Relaxed structures: Ti3Te5

One point defect at a time was put into Ti3Te5: Ti vacancy (site 3 of 4); Ti vacancy (site 4 of 4); Te vacancy (site 3 of 5). The perfect cell has 32 atoms. Its lattice was held, and the atoms relaxed.

A neutral Ti vacancy (site 3 of 4) in Ti3Te5 (P-1), 32-atom cell, relaxed in r2SCAN:
31
Lattice="-3.4108 2.6012 -8.296 6.6924 7.5507 -0.0122 6.7818 -7.5413 -0.004" pbc="T T T"
Ti 6.72 -1.151 -8.304
Ti 6.632 6.382 -8.306
Ti 3.305 2.472 -8.22
Te 5.579 1.21 -7.476
Te -1.127 1.284 -7.533
Te 4.472 -2.537 -7.434
Te 4.396 4.968 -7.387
Ti 3.232 7.492 -6.665
Te 1.053 -1.477 -5.888
Te 7.856 -1.567 -5.814
Te 2.227 2.125 -5.783
Te 8.909 2.322 -5.798
Ti -0.153 0.763 -5.013
Ti 6.641 0.781 -4.962
Te 5.657 -4.315 -4.164
Te 5.636 3.242 -4.155
Te 4.369 6.924 -4.159
Te 4.511 -0.557 -4.14
Ti 3.501 1.795 -3.33
Ti 10.173 1.83 -3.344
Te 1.15 0.303 -2.549
Te 7.887 0.334 -2.488
Te 2.221 4.145 -2.494
Te 8.962 4.204 -2.531
Ti 6.806 -4.872 -1.668
Ti 6.813 2.745 -1.651
Te 5.625 -2.4 -0.882
Te 5.584 5.199 -0.935
Te 11.149 1.34 -0.802
Te 4.479 1.353 -0.777
Ti 6.795 -7.465 -0.016

A neutral Ti vacancy (site 3 of 4) in Ti3Te5 (P-1), 32-atom cell, relaxed in PBEsol:
31
Lattice="-3.3251 2.5518 -8.1045 6.5277 7.383 -0.0209 6.6114 -7.3707 0.0047" pbc="T T T"
Ti 3.239 2.453 -8.033
Te -1.071 1.32 -7.377
Te 5.464 1.208 -7.304
Te 4.331 -2.407 -7.231
Te 4.293 4.841 -7.153
Ti 3.167 7.334 -6.503
Te 1.092 -1.447 -5.754
Te 8.677 2.35 -5.674
Te 7.682 -1.608 -5.643
Te 2.184 2.044 -5.638
Ti -0.183 0.756 -4.88
Ti 6.546 0.778 -4.835
Te 5.489 -4.151 -4.123
Te 5.513 3.234 -4.104
Te 4.414 -0.589 -4.022
Te 4.26 6.706 -4.015
Ti 9.875 1.788 -3.267
Ti 3.432 1.78 -3.218
Te 1.144 0.251 -2.496
Te 2.153 4.108 -2.473
Te 8.715 4.187 -2.521
Te 7.704 0.252 -2.414
Ti 6.591 -4.772 -1.681
Ti 6.632 2.667 -1.607
Te 5.455 5.118 -0.962
Te 5.474 -2.344 -0.883
Te 10.817 1.264 -0.76
Te 4.336 1.262 -0.717
Ti 6.622 -7.272 -0.009
Ti 3.314 3.701 -0.013
Ti 9.744 3.695 -0.043

A neutral Ti vacancy (site 4 of 4) in Ti3Te5 (P-1), 32-atom cell, relaxed in r2SCAN:
31
Lattice="-3.4108 2.6012 -8.296 6.6924 7.5507 -0.0122 6.7818 -7.5413 -0.004" pbc="T T T"
Ti 9.978 2.635 -8.263
Te -1.142 1.265 -7.495
Te 5.626 1.254 -7.516
Te 4.48 -2.548 -7.392
Te 4.436 4.968 -7.375
Ti 3.281 -0.054 -6.64
Ti 3.235 7.461 -6.608
Te 1.115 -1.553 -5.835
Te 7.829 -1.567 -5.806
Te 2.187 2.308 -5.786
Te 8.913 2.269 -5.783
Ti -0.154 0.771 -4.964
Ti 6.672 0.808 -4.964
Te 4.458 -0.616 -4.163
Te 5.616 3.243 -4.157
Te 4.409 6.978 -4.202
Te 5.707 -4.379 -4.106
Ti 3.459 1.811 -3.338
Te 1.156 0.295 -2.509
Te 7.87 0.324 -2.512
Te 8.944 4.116 -2.467
Te 2.264 4.188 -2.501
Ti 6.817 -4.844 -1.728
Ti 6.804 2.696 -1.663
Te 5.614 -2.373 -0.932
Te 5.589 5.164 -0.912
Te 4.441 1.345 -0.797
Te 11.222 1.395 -0.837
Ti 10.058 3.773 -0.069
Ti 10.103 -3.775 -0.011
Ti 6.756 0.006 -0.047

A neutral Ti vacancy (site 4 of 4) in Ti3Te5 (P-1), 32-atom cell, relaxed in PBEsol:
31
Lattice="-3.3251 2.5518 -8.1045 6.5277 7.383 -0.0209 6.6114 -7.3707 0.0047" pbc="T T T"
Ti 9.736 2.593 -8.07
Te 5.53 1.291 -7.363
Te -1.079 1.296 -7.346
Te 4.38 -2.502 -7.156
Te 4.336 4.86 -7.163
Ti 3.224 -0.042 -6.477
Ti 3.155 7.297 -6.494
Te 1.105 -1.591 -5.667
Te 2.116 2.325 -5.665
Te 7.633 -1.593 -5.631
Te 8.705 2.268 -5.603
Ti -0.078 0.759 -4.858
Ti 6.488 0.795 -4.853
Te 5.45 3.239 -4.108
Te 4.292 6.821 -4.072
Te 5.502 -4.275 -4.013
Te 4.353 -0.664 -4.013
Ti 3.341 1.766 -3.261
Te 7.73 0.316 -2.47
Te 8.711 4.059 -2.456
Te 2.19 4.161 -2.494
Te 1.148 0.206 -2.441
Ti 6.681 -4.743 -1.65
Ti 6.568 2.644 -1.625
Te 5.483 -2.302 -0.953
Te 5.427 5.088 -0.958
Te 10.891 1.34 -0.856
Te 4.285 1.256 -0.752
Ti 6.6 0.017 -0.056
Ti 9.814 3.709 -0.051
Ti 9.864 -3.687 -0.007

A neutral Te vacancy (site 3 of 5) in Ti3Te5 (P-1), 32-atom cell, relaxed in r2SCAN:
31
Lattice="-3.4108 2.6012 -8.296 6.6924 7.5507 -0.0122 6.7818 -7.5413 -0.004" pbc="T T T"
Ti 3.315 2.589 -8.272
Ti 6.602 6.416 -8.275
Te 5.602 1.182 -7.51
Te -1.122 1.349 -7.513
Te 4.451 4.964 -7.389
Ti 3.284 7.484 -6.697
Ti 3.212 0.157 -6.463
Te 7.847 -1.571 -5.828
Te 1.146 -1.519 -5.803
Te 8.942 2.348 -5.821
Te 2.15 2.438 -5.717
Ti -0.192 0.771 -4.988
Ti 6.69 0.804 -4.976
Te 5.544 -4.294 -4.297
Te 4.472 -0.632 -4.18
Te 5.646 3.222 -4.171
Te 4.376 6.893 -4.173
Ti 3.513 1.808 -3.3
Ti 10.096 1.778 -3.326
Te 7.914 0.232 -2.503
Te 1.133 0.35 -2.508
Te 8.957 4.163 -2.497
Te 2.178 4.056 -2.34
Ti 6.607 -4.865 -1.967
Ti 6.791 2.601 -1.69
Te 5.666 5.176 -1.051
Te 5.692 -2.464 -0.814
Te 4.435 1.324 -0.752
Te 11.199 1.378 -0.772
Ti 3.652 3.873 -0.034
Ti 6.641 7.429 -0.036

A neutral Te vacancy (site 3 of 5) in Ti3Te5 (P-1), 32-atom cell, relaxed in PBEsol:
31
Lattice="-3.3251 2.5518 -8.1045 6.5277 7.383 -0.0209 6.6114 -7.3707 0.0047" pbc="T T T"
Ti 3.228 2.536 -8.095
Ti 6.462 6.28 -8.084
Te 5.493 1.222 -7.367
Te -1.058 1.358 -7.354
Te 4.336 4.848 -7.184
Ti 3.234 7.332 -6.486
Ti 3.141 0.112 -6.331
Te 7.664 -1.587 -5.654
Te 8.703 2.358 -5.683
Te 1.123 -1.564 -5.623
Te 2.075 2.406 -5.607
Ti -0.157 0.76 -4.86
Ti 6.51 0.786 -4.867
Te 5.423 -4.142 -4.205
Te 5.486 3.217 -4.125
Te 4.357 -0.672 -4.041
Te 4.288 6.677 -4.019
Ti 9.85 1.745 -3.261
Ti 3.386 1.784 -3.232
Te 1.141 0.259 -2.458
Te 8.726 4.138 -2.475
Te 7.725 0.192 -2.449
Te 2.119 4.056 -2.36
Ti 6.468 -4.792 -1.886
Ti 6.605 2.568 -1.675
Te 5.518 5.102 -1.014
Te 5.537 -2.387 -0.863
Te 4.29 1.262 -0.727
Te 10.871 1.299 -0.74
Ti 3.513 3.768 -0.025
Ti 6.512 7.366 -0.04
